Relaxed structures from a DFT study of Al at the coincidence interface of Mo(110) with Ta-terminated WC-type TaN(0001)

They can include metastable forms and reference structures, such as a clean host or a free molecule. Learned potentials proposed many of the starting structures, and made any amorphous part.

A periodic cell (AlMo89N42Ta56), relaxed in r2SCAN with the first 43 atoms held:
188
Lattice="0 7.7175 0 -13.6428 0 0 -0.8689 -1.413 24.5561" pbc="T T T"
Mo -1.758 2.197 0.004
N -2.921 0.584 20.647
N -0.978 2.755 20.648
N -3.889 3.339 20.65
N -1.952 5.534 20.647
N -7.773 -1.166 20.66
N -10.701 -0.664 20.681
N -13.643 -0.034 20.654
N -5.828 1.098 20.654
N -8.746 1.564 20.668
N -11.68 2.104 20.679
N -6.8 3.826 20.656
N -9.723 4.302 20.677
N -12.662 4.89 20.669
N -4.857 6.083 20.653
Ta -3.247 -0.994 22.13
Ta -6.16 -0.54 22.134
Ta -9.056 -0.163 22.14
Ta -11.999 0.39 22.127
Ta -1.297 1.133 22.113
Ta -4.219 1.757 22.135
Ta -7.124 2.152 22.134
Ta -10.029 2.562 22.143
Ta -12.984 3.204 22.12
Ta -2.275 3.939 22.121
Ta -5.192 4.478 22.135
Ta -8.088 4.849 22.136
Ta -11.01 5.319 22.138
Ta -13.963 6.031 22.116
Mo -5.319 0.777 24.472
Mo -13.533 0.854 24.507
Mo -8.064 0.914 24.455
Mo -10.793 0.975 24.521
Mo -3.522 3.332 24.538
Mo -14.448 3.413 24.513
Mo -6.231 3.389 24.458
Mo -11.696 3.512 24.545
Mo -8.98 3.528 24.464
Mo -4.416 5.9 24.501
Mo -12.614 6.034 24.532
Mo -7.147 6.01 24.453
Mo -1.721 5.962 24.546
Mo -9.89 6.125 24.488
Mo -8.1 1.015 2.145
Mo -5.385 0.986 2.139
Mo -6.29 3.568 2.133
Mo -7.197 6.153 2.14
Mo -13.559 0.989 2.216
Mo -10.833 1.02 2.187
Mo -2.656 0.97 2.181
Mo -3.572 3.545 2.166
Mo -0.825 3.55 2.205
Mo -11.747 3.587 2.2
Mo -9.008 3.592 2.163
Mo -12.655 6.147 2.22
Mo -4.478 6.124 2.155
Mo -1.74 6.115 2.189
Mo -9.919 6.167 2.171
Mo -12.647 2.289 4.418
Mo -9.914 2.3 4.402
Mo -7.203 2.293 4.388
Mo -4.479 2.277 4.386
Mo -1.753 2.281 4.404
Mo -2.657 4.848 4.404
Mo -13.564 4.86 4.414
Mo -10.823 4.866 4.412
Mo -8.103 4.868 4.39
Mo -5.389 4.855 4.384
Mo -11.733 7.437 4.414
Mo -9.012 7.443 4.405
Mo -6.296 7.434 4.385
Mo -3.571 7.419 4.39
Mo -0.837 7.432 4.413
Mo -13.56 1.009 6.626
Mo -10.825 1.016 6.645
Mo -8.106 1.009 6.649
Mo -5.387 0.996 6.635
Mo -2.649 0.999 6.635
Mo -11.734 3.583 6.642
Mo -6.292 3.57 6.639
Mo -3.572 3.573 6.623
Mo -0.825 3.576 6.629
Mo -7.2 6.148 6.645
Mo -4.479 6.142 6.626
Mo -12.643 6.155 6.63
Mo -9.914 6.157 6.646
Mo -1.747 6.152 6.625
Mo -9.026 3.589 6.665
Mo -3.559 -0.306 8.844
Mo -11.72 -0.216 8.833
Mo -1.743 2.282 8.812
Mo -2.65 4.838 8.829
Mo -13.577 4.876 8.825
Mo -9.004 -0.256 8.893
Mo -6.29 -0.299 8.879
Mo -0.8 -0.296 8.86
Mo -12.655 2.323 8.858
Mo -9.91 2.322 8.894
Mo -7.197 2.289 8.895
Mo -4.477 2.261 8.853
Mo -5.387 4.844 8.866
Mo -10.855 4.922 8.914
Mo -8.098 4.864 8.893
Mo -2.662 0.968 11.039
Mo -3.572 3.485 11.024
Mo -5.368 0.892 11.092
Mo -8.092 1.019 11.136
Mo -13.578 1.077 11.068
Mo -10.858 1.11 11.095
Mo -6.269 3.499 11.118
Mo -9.024 3.626 11.13
Mo -0.822 3.609 11.082
Mo -11.746 3.684 11.077
Mo -4.465 6.04 11.059
Mo -7.187 6.107 11.128
Mo -1.77 6.143 11.088
Mo -9.889 6.243 11.108
Al -12.598 6.262 11.06
Ta -11.014 5.307 13.422
Ta -6.166 -0.5 13.457
Ta -9.058 -0.13 13.451
Ta -11.992 0.359 13.452
Ta -1.298 1.072 13.479
Ta -4.222 1.761 13.46
Ta -7.129 2.197 13.459
Ta -10.029 2.568 13.451
Ta -12.987 3.143 13.477
Ta -2.281 3.896 13.473
Ta -5.196 4.505 13.455
Ta -8.096 4.881 13.457
Ta -13.965 5.962 13.45
Ta -3.255 6.706 13.467
N -10.696 -0.667 14.908
N -13.64 -0.066 14.918
N -2.927 0.572 14.944
N -5.829 1.11 14.941
N -8.745 1.576 14.932
N -11.675 2.083 14.907
N -0.978 2.727 14.938
N -3.893 3.338 14.944
N -6.801 3.84 14.939
N -9.726 4.312 14.913
N -12.656 4.852 14.913
N -1.944 5.518 14.936
N -4.86 6.087 14.941
N -7.773 6.565 14.934
Ta -9.084 -0.069 16.349
Ta -12.008 0.47 16.344
Ta -10.059 2.678 16.346
Ta -12.983 3.241 16.35
Ta -11.034 5.429 16.34
Ta -13.956 6.013 16.344
Ta -6.163 -0.569 16.353
Ta -1.291 1.072 16.353
Ta -4.216 1.653 16.355
Ta -7.136 2.172 16.354
Ta -2.266 3.846 16.355
Ta -5.189 4.405 16.354
Ta -8.111 4.909 16.351
Ta -3.24 6.61 16.354
N -10.707 -0.627 17.792
N -13.632 -0.047 17.79
N -2.914 0.545 17.794
N -5.835 1.083 17.797
N -8.758 1.59 17.796
N -11.681 2.134 17.793
N -0.965 2.727 17.794
N -3.889 3.304 17.796
N -6.809 3.825 17.797
N -9.734 4.339 17.794
N -12.657 4.902 17.79
N -1.937 5.498 17.793
N -4.862 6.055 17.796
N -7.783 6.565 17.797
Ta -3.241 -1.102 19.236
Ta -6.162 -0.573 19.239
Ta -9.085 -0.072 19.242
Ta -12.008 0.48 19.239
Ta -1.291 1.083 19.234
Ta -4.215 1.653 19.238
Ta -7.136 2.166 19.24
Ta -10.059 2.676 19.243
Ta -12.982 3.252 19.238
Ta -2.267 3.852 19.235
Ta -5.189 4.402 19.239
Ta -8.11 4.904 19.241
Ta -11.034 5.433 19.241
Ta -13.958 6.027 19.234

A periodic cell (AlMo89N42Ta56), relaxed in r2SCAN with the first 43 atoms held:
188
Lattice="0 7.7175 0 -13.6428 0 0 -0.8689 -1.413 24.5561" pbc="T T T"
Mo -1.758 2.197 0.004
N -2.921 0.584 20.647
N -0.978 2.755 20.648
N -3.889 3.339 20.65
N -1.952 5.534 20.647
N -7.773 -1.166 20.66
N -10.701 -0.664 20.681
N -13.643 -0.034 20.654
N -5.828 1.098 20.654
N -8.746 1.564 20.668
N -11.68 2.104 20.679
N -6.8 3.826 20.656
N -9.723 4.302 20.677
N -12.662 4.89 20.669
N -4.857 6.083 20.653
Ta -3.247 -0.994 22.13
Ta -6.16 -0.54 22.134
Ta -9.056 -0.163 22.14
Ta -11.999 0.39 22.127
Ta -1.297 1.133 22.113
Ta -4.219 1.757 22.135
Ta -7.124 2.152 22.134
Ta -10.029 2.562 22.143
Ta -12.984 3.204 22.12
Ta -2.275 3.939 22.121
Ta -5.192 4.478 22.135
Ta -8.088 4.849 22.136
Ta -11.01 5.319 22.138
Ta -13.963 6.031 22.116
Mo -5.319 0.777 24.472
Mo -13.533 0.854 24.507
Mo -8.064 0.914 24.455
Mo -10.793 0.975 24.521
Mo -3.522 3.332 24.538
Mo -14.448 3.413 24.513
Mo -6.231 3.389 24.458
Mo -11.696 3.512 24.545
Mo -8.98 3.528 24.464
Mo -4.416 5.9 24.501
Mo -12.614 6.034 24.532
Mo -7.147 6.01 24.453
Mo -1.721 5.962 24.546
Mo -9.89 6.125 24.488
Mo -8.099 1.005 2.148
Mo -5.382 0.975 2.139
Mo -6.289 3.56 2.136
Mo -7.192 6.143 2.135
Mo -13.558 0.977 2.219
Mo -10.832 1.01 2.181
Mo -2.657 0.959 2.178
Mo -3.567 3.535 2.171
Mo -0.824 3.538 2.202
Mo -11.745 3.574 2.203
Mo -9.005 3.582 2.159
Mo -12.652 6.134 2.215
Mo -4.478 6.113 2.153
Mo -1.737 6.105 2.191
Mo -9.915 6.155 2.173
Mo -12.643 2.266 4.413
Mo -9.911 2.276 4.405
Mo -7.193 2.273 4.383
Mo -4.476 2.259 4.386
Mo -1.743 2.259 4.412
Mo -13.561 4.839 4.412
Mo -10.819 4.846 4.41
Mo -8.101 4.848 4.397
Mo -5.383 4.838 4.385
Mo -2.657 4.827 4.398
Mo -11.729 7.413 4.417
Mo -9.003 7.425 4.394
Mo -6.293 7.416 4.385
Mo -3.564 7.399 4.392
Mo -0.837 7.408 4.407
Mo -13.546 0.973 6.631
Mo -10.817 0.98 6.643
Mo -5.378 0.964 6.633
Mo -2.655 0.971 6.624
Mo -6.287 3.541 6.641
Mo -3.563 3.542 6.625
Mo -0.825 3.548 6.626
Mo -11.727 3.554 6.633
Mo -8.998 3.552 6.641
Mo -12.642 6.125 6.627
Mo -9.909 6.128 6.645
Mo -7.192 6.121 6.644
Mo -4.472 6.11 6.63
Mo -1.728 6.113 6.638
Mo -8.113 0.982 6.661
Mo -3.554 -0.35 8.849
Mo -0.826 -0.325 8.814
Mo -1.729 2.233 8.821
Mo -12.656 2.262 8.832
Mo -2.636 4.802 8.838
Mo -10.8 4.885 8.834
Mo -11.731 -0.293 8.866
Mo -8.99 -0.297 8.893
Mo -6.282 -0.328 8.884
Mo -7.182 2.246 8.886
Mo -4.469 2.23 8.857
Mo -9.933 2.301 8.917
Mo -13.525 4.814 8.871
Mo -8.087 4.841 8.893
Mo -5.375 4.804 8.868
Mo -2.655 0.89 11.026
Mo -3.555 3.439 11.036
Mo -5.351 0.864 11.101
Mo -13.535 0.997 11.069
Mo -8.099 0.974 11.13
Mo -10.819 1.052 11.086
Mo -6.264 3.461 11.119
Mo -0.845 3.522 11.101
Al -11.667 3.637 11.059
Mo -8.963 3.594 11.115
Mo -4.456 5.99 11.067
Mo -7.168 6.087 11.132
Mo -1.735 6.087 11.065
Mo -12.649 6.18 11.064
Mo -9.939 6.183 11.107
Ta -10.053 2.588 13.424
Ta -12.996 3.203 13.449
Ta -6.171 -0.505 13.457
Ta -9.068 -0.144 13.452
Ta -12.014 0.392 13.471
Ta -1.314 1.121 13.473
Ta -4.232 1.775 13.455
Ta -7.138 2.18 13.456
Ta -2.288 3.938 13.474
Ta -5.203 4.506 13.455
Ta -8.1 4.882 13.452
Ta -11.025 5.344 13.454
Ta -13.975 6.016 13.486
Ta -3.26 6.725 13.465
N -10.707 -0.656 14.911
N -13.649 -0.036 14.934
N -2.929 0.592 14.942
N -5.836 1.114 14.938
N -8.762 1.585 14.916
N -11.689 2.105 14.909
N -0.976 2.758 14.934
N -3.897 3.348 14.942
N -6.808 3.841 14.935
N -9.729 4.318 14.912
N -12.671 4.893 14.918
N -1.961 5.536 14.947
N -4.866 6.096 14.941
N -7.78 6.569 14.933
Ta -9.09 -0.06 16.347
Ta -12.014 0.488 16.35
Ta -7.143 2.177 16.35
Ta -10.065 2.687 16.341
Ta -12.987 3.257 16.346
Ta -8.116 4.915 16.348
Ta -11.039 5.44 16.346
Ta -6.169 -0.562 16.353
Ta -1.297 1.091 16.354
Ta -4.222 1.663 16.354
Ta -2.272 3.859 16.355
Ta -5.195 4.411 16.353
Ta -13.965 6.033 16.355
Ta -3.248 6.624 16.356
N -10.711 -0.618 17.795
N -13.637 -0.033 17.795
N -2.919 0.554 17.795
N -5.84 1.088 17.795
N -8.763 1.597 17.794
N -11.686 2.145 17.793
N -0.967 2.739 17.794
N -3.893 3.31 17.796
N -6.813 3.829 17.795
N -9.737 4.344 17.794
N -12.661 4.911 17.794
N -1.944 5.507 17.796
N -4.866 6.061 17.796
N -7.788 6.57 17.795
Ta -3.244 -1.098 19.237
Ta -6.164 -0.57 19.239
Ta -9.086 -0.069 19.242
Ta -12.01 0.486 19.24
Ta -1.294 1.088 19.234
Ta -4.218 1.657 19.238
Ta -7.138 2.168 19.239
Ta -10.061 2.68 19.242
Ta -12.984 3.258 19.238
Ta -2.269 3.857 19.235
Ta -5.191 4.405 19.238
Ta -8.112 4.907 19.24
Ta -11.036 5.437 19.242
Ta -13.961 6.032 19.237

A periodic cell (AlMo89N42Ta56), relaxed in r2SCAN with the first 43 atoms held:
188
Lattice="0 7.7175 0 -13.6428 0 0 -0.8689 -1.413 24.5561" pbc="T T T"
Mo -1.758 2.197 0.004
N -2.921 0.584 20.647
N -0.978 2.755 20.648
N -3.889 3.339 20.65
N -1.952 5.534 20.647
N -7.773 -1.166 20.66
N -10.701 -0.664 20.681
N -13.643 -0.034 20.654
N -5.828 1.098 20.654
N -8.746 1.564 20.668
N -11.68 2.104 20.679
N -6.8 3.826 20.656
N -9.723 4.302 20.677
N -12.662 4.89 20.669
N -4.857 6.083 20.653
Ta -3.247 -0.994 22.13
Ta -6.16 -0.54 22.134
Ta -9.056 -0.163 22.14
Ta -11.999 0.39 22.127
Ta -1.297 1.133 22.113
Ta -4.219 1.757 22.135
Ta -7.124 2.152 22.134
Ta -10.029 2.562 22.143
Ta -12.984 3.204 22.12
Ta -2.275 3.939 22.121
Ta -5.192 4.478 22.135
Ta -8.088 4.849 22.136
Ta -11.01 5.319 22.138
Ta -13.963 6.031 22.116
Mo -5.319 0.777 24.472
Mo -13.533 0.854 24.507
Mo -8.064 0.914 24.455
Mo -10.793 0.975 24.521
Mo -3.522 3.332 24.538
Mo -14.448 3.413 24.513
Mo -6.231 3.389 24.458
Mo -11.696 3.512 24.545
Mo -8.98 3.528 24.464
Mo -4.416 5.9 24.501
Mo -12.614 6.034 24.532
Mo -7.147 6.01 24.453
Mo -1.721 5.962 24.546
Mo -9.89 6.125 24.488
Mo -8.105 1.011 2.143
Mo -5.384 0.983 2.142
Mo -6.291 3.567 2.135
Mo -7.197 6.151 2.137
Mo -13.563 0.987 2.217
Mo -10.833 1.015 2.183
Mo -2.656 0.967 2.174
Mo -3.57 3.541 2.167
Mo -0.826 3.547 2.202
Mo -11.746 3.582 2.202
Mo -9.005 3.588 2.163
Mo -12.656 6.144 2.216
Mo -4.48 6.121 2.153
Mo -1.743 6.113 2.191
Mo -9.919 6.163 2.17
Mo -12.647 2.281 4.409
Mo -9.917 2.291 4.406
Mo -7.201 2.285 4.388
Mo -4.481 2.27 4.382
Mo -1.76 2.279 4.414
Mo -2.661 4.84 4.396
Mo -13.568 4.853 4.412
Mo -10.822 4.861 4.409
Mo -8.107 4.867 4.39
Mo -5.391 4.851 4.375
Mo -11.736 7.43 4.409
Mo -9.002 7.434 4.407
Mo -6.3 7.431 4.383
Mo -3.573 7.416 4.393
Mo -0.839 7.424 4.411
Mo -13.559 1.001 6.629
Mo -10.825 1.003 6.646
Mo -8.109 0.999 6.646
Mo -5.39 0.988 6.623
Mo -2.661 0.994 6.616
Mo -11.735 3.58 6.64
Mo -9.012 3.568 6.644
Mo -6.307 3.552 6.605
Mo -3.593 3.579 6.643
Mo -0.829 3.562 6.619
Mo -12.645 6.141 6.633
Mo -4.475 6.146 6.597
Mo -1.751 6.148 6.619
Mo -9.921 6.157 6.644
Mo -7.182 6.125 6.671
Mo -3.592 -0.343 8.843
Mo -0.838 -0.278 8.814
Mo -4.465 2.228 8.838
Mo -12.656 2.312 8.849
Mo -1.749 2.263 8.819
Mo -2.622 4.837 8.826
Mo -13.577 4.87 8.828
Mo -11.742 -0.268 8.864
Mo -9.002 -0.258 8.903
Mo -6.309 -0.28 8.881
Mo -9.916 2.299 8.886
Mo -7.171 2.314 8.893
Al -5.391 4.825 8.866
Mo -10.815 4.883 8.875
Mo -8.139 4.869 8.896
Mo -2.671 0.965 11.043
Mo -3.614 3.519 10.987
Mo -12.65 6.202 11.037
Mo -5.364 0.895 11.095
Mo -13.572 1.016 11.065
Mo -8.1 1.01 11.135
Mo -10.839 1.112 11.093
Mo -6.275 3.479 11.138
Mo -9.015 3.627 11.132
Mo -0.842 3.564 11.087
Mo -11.737 3.677 11.054
Mo -7.155 6.086 11.113
Mo -4.458 6.061 11.08
Mo -1.762 6.135 11.068
Mo -9.932 6.245 11.123
Ta -10.026 2.581 13.45
Ta -11.002 5.317 13.448
Ta -6.166 -0.499 13.458
Ta -9.054 -0.135 13.451
Ta -11.987 0.364 13.455
Ta -1.292 1.086 13.476
Ta -4.221 1.763 13.457
Ta -7.134 2.189 13.46
Ta -12.978 3.161 13.465
Ta -2.28 3.901 13.459
Ta -5.203 4.51 13.452
Ta -8.092 4.89 13.459
Ta -13.963 5.979 13.468
Ta -3.248 6.708 13.47
N -10.697 -0.663 14.912
N -13.635 -0.061 14.925
N -2.925 0.58 14.944
N -5.828 1.111 14.94
N -8.748 1.578 14.932
N -11.676 2.092 14.908
N -0.976 2.735 14.934
N -3.895 3.34 14.941
N -6.802 3.841 14.937
N -9.72 4.311 14.922
N -12.656 4.867 14.911
N -1.953 5.516 14.939
N -4.859 6.091 14.938
N -7.772 6.568 14.938
Ta -12.008 0.476 16.346
Ta -10.058 2.679 16.349
Ta -12.982 3.245 16.348
Ta -11.033 5.432 16.346
Ta -13.958 6.019 16.349
Ta -6.162 -0.567 16.354
Ta -9.084 -0.066 16.351
Ta -1.291 1.077 16.353
Ta -4.216 1.656 16.353
Ta -7.135 2.173 16.354
Ta -2.267 3.849 16.351
Ta -5.189 4.407 16.352
Ta -8.109 4.911 16.353
Ta -3.241 6.615 16.355
N -10.707 -0.624 17.795
N -13.632 -0.043 17.792
N -2.914 0.547 17.795
N -5.835 1.085 17.797
N -8.758 1.592 17.797
N -11.682 2.137 17.794
N -0.964 2.731 17.792
N -3.888 3.306 17.795
N -6.808 3.826 17.797
N -9.733 4.339 17.797
N -12.657 4.904 17.792
N -1.939 5.5 17.793
N -4.862 6.056 17.796
N -7.783 6.567 17.798
Ta -3.241 -1.101 19.236
Ta -6.162 -0.572 19.24
Ta -9.084 -0.071 19.243
Ta -12.008 0.482 19.24
Ta -1.291 1.084 19.233
Ta -4.215 1.655 19.238
Ta -7.135 2.166 19.24
Ta -10.059 2.677 19.244
Ta -12.983 3.254 19.238
Ta -2.267 3.853 19.234
Ta -5.188 4.403 19.238
Ta -8.11 4.905 19.241
Ta -11.034 5.434 19.243
Ta -13.959 6.028 19.235

A periodic cell (AlMo89N42Ta56), relaxed in r2SCAN with the first 43 atoms held:
188
Lattice="0 7.7175 0 -13.6428 0 0 -0.8689 -1.413 24.5561" pbc="T T T"
Mo -1.758 2.197 0.004
N -2.921 0.584 20.647
N -0.978 2.755 20.648
N -3.889 3.339 20.65
N -1.952 5.534 20.647
N -7.773 -1.166 20.66
N -10.701 -0.664 20.681
N -13.643 -0.034 20.654
N -5.828 1.098 20.654
N -8.746 1.564 20.668
N -11.68 2.104 20.679
N -6.8 3.826 20.656
N -9.723 4.302 20.677
N -12.662 4.89 20.669
N -4.857 6.083 20.653
Ta -3.247 -0.994 22.13
Ta -6.16 -0.54 22.134
Ta -9.056 -0.163 22.14
Ta -11.999 0.39 22.127
Ta -1.297 1.133 22.113
Ta -4.219 1.757 22.135
Ta -7.124 2.152 22.134
Ta -10.029 2.562 22.143
Ta -12.984 3.204 22.12
Ta -2.275 3.939 22.121
Ta -5.192 4.478 22.135
Ta -8.088 4.849 22.136
Ta -11.01 5.319 22.138
Ta -13.963 6.031 22.116
Mo -5.319 0.777 24.472
Mo -13.533 0.854 24.507
Mo -8.064 0.914 24.455
Mo -10.793 0.975 24.521
Mo -3.522 3.332 24.538
Mo -14.448 3.413 24.513
Mo -6.231 3.389 24.458
Mo -11.696 3.512 24.545
Mo -8.98 3.528 24.464
Mo -4.416 5.9 24.501
Mo -12.614 6.034 24.532
Mo -7.147 6.01 24.453
Mo -1.721 5.962 24.546
Mo -9.89 6.125 24.488
Mo -8.096 0.998 2.146
Mo -5.382 0.968 2.141
Mo -6.285 3.553 2.131
Mo -7.191 6.136 2.138
Mo -13.558 0.968 2.216
Mo -10.83 1 2.185
Mo -2.652 0.952 2.183
Mo -3.568 3.527 2.169
Mo -0.822 3.531 2.204
Mo -11.741 3.565 2.199
Mo -9.002 3.574 2.16
Mo -12.652 6.126 2.219
Mo -9.915 6.148 2.167
Mo -4.474 6.105 2.152
Mo -1.738 6.097 2.187
Mo -4.471 2.245 4.387
Mo -1.743 2.244 4.406
Mo -12.641 2.251 4.41
Mo -9.909 2.261 4.404
Mo -7.193 2.257 4.391
Mo -13.561 4.821 4.407
Mo -10.814 4.827 4.414
Mo -8.094 4.835 4.386
Mo -5.381 4.824 4.385
Mo -2.65 4.812 4.4
Mo -11.725 7.397 4.41
Mo -9.001 7.406 4.397
Mo -6.284 7.399 4.38
Mo -3.562 7.385 4.391
Mo -0.827 7.393 4.416
Mo -5.374 0.943 6.635
Mo -2.648 0.95 6.625
Mo -13.546 0.953 6.628
Mo -10.812 0.96 6.634
Mo -8.085 0.954 6.635
Mo -11.727 3.532 6.629
Mo -8.994 3.529 6.643
Mo -6.279 3.522 6.638
Mo -3.558 3.517 6.627
Mo -0.807 3.52 6.641
Mo -12.628 6.097 6.632
Mo -9.903 6.1 6.642
Mo -4.464 6.086 6.627
Mo -1.736 6.094 6.625
Mo -7.199 6.1 6.657
Mo -3.55 -0.371 8.849
Mo -0.813 -0.359 8.817
Mo -11.734 -0.344 8.837
Mo -1.716 2.207 8.831
Mo -9.883 2.276 8.835
Mo -13.554 4.799 8.822
Mo -2.632 4.77 8.843
Mo -6.269 -0.362 8.874
Mo -9.014 -0.311 8.918
Mo -12.607 2.219 8.884
Mo -7.173 2.23 8.889
Mo -4.461 2.201 8.857
Mo -10.809 4.817 8.872
Mo -8.074 4.809 8.89
Mo -5.369 4.783 8.871
Mo -2.645 0.862 11.025
Mo -3.55 3.397 11.04
Mo -12.601 6.135 11.049
Mo -5.348 0.832 11.103
Mo -13.562 0.917 11.1
Al -10.743 1.021 11.058
Mo -8.039 0.951 11.12
Mo -6.247 3.448 11.125
Mo -9.022 3.543 11.117
Mo -0.809 3.497 11.089
Mo -11.728 3.588 11.067
Mo -7.176 6.047 11.128
Mo -4.443 5.97 11.074
Mo -1.734 6.034 11.051
Mo -9.893 6.144 11.096
Ta -9.088 -0.127 13.428
Ta -12.021 0.437 13.447
Ta -6.177 -0.518 13.455
Ta -1.318 1.152 13.479
Ta -4.236 1.779 13.455
Ta -7.141 2.18 13.453
Ta -10.057 2.612 13.457
Ta -13.007 3.235 13.493
Ta -2.293 3.95 13.472
Ta -5.207 4.505 13.455
Ta -8.107 4.867 13.453
Ta -11.035 5.357 13.464
Ta -13.981 6.046 13.471
Ta -3.264 6.739 13.46
N -10.721 -0.643 14.907
N -13.646 -0.014 14.929
N -2.932 0.598 14.943
N -5.84 1.114 14.935
N -8.76 1.586 14.916
N -11.7 2.132 14.919
N -0.992 2.77 14.948
N -3.902 3.355 14.943
N -6.813 3.843 14.934
N -9.737 4.322 14.916
N -12.674 4.91 14.93
N -1.96 5.551 14.941
N -4.87 6.099 14.938
N -7.794 6.575 14.919
Ta -6.174 -0.56 16.349
Ta -9.095 -0.055 16.342
Ta -12.017 0.498 16.346
Ta -7.146 2.18 16.349
Ta -10.069 2.692 16.348
Ta -8.12 4.921 16.347
Ta -11.044 5.452 16.35
Ta -1.301 1.098 16.356
Ta -4.226 1.667 16.353
Ta -12.993 3.27 16.359
Ta -2.278 3.869 16.357
Ta -5.2 4.416 16.353
Ta -13.968 6.045 16.354
Ta -3.252 6.631 16.354
N -10.714 -0.611 17.794
N -13.638 -0.027 17.795
N -2.922 0.558 17.795
N -5.843 1.09 17.794
N -8.765 1.6 17.793
N -11.688 2.15 17.797
N -0.972 2.745 17.797
N -3.896 3.314 17.795
N -6.816 3.832 17.794
N -9.739 4.349 17.796
N -12.664 4.92 17.798
N -1.947 5.514 17.796
N -4.869 6.064 17.794
N -7.791 6.575 17.792
Ta -3.245 -1.096 19.237
Ta -6.166 -0.569 19.238
Ta -9.087 -0.066 19.241
Ta -12.011 0.489 19.24
Ta -1.295 1.091 19.235
Ta -4.219 1.659 19.237
Ta -7.139 2.17 19.238
Ta -10.062 2.683 19.244
Ta -12.986 3.261 19.241
Ta -2.271 3.86 19.236
Ta -5.193 4.407 19.238
Ta -8.113 4.909 19.24
Ta -11.037 5.44 19.244
Ta -13.963 6.036 19.237
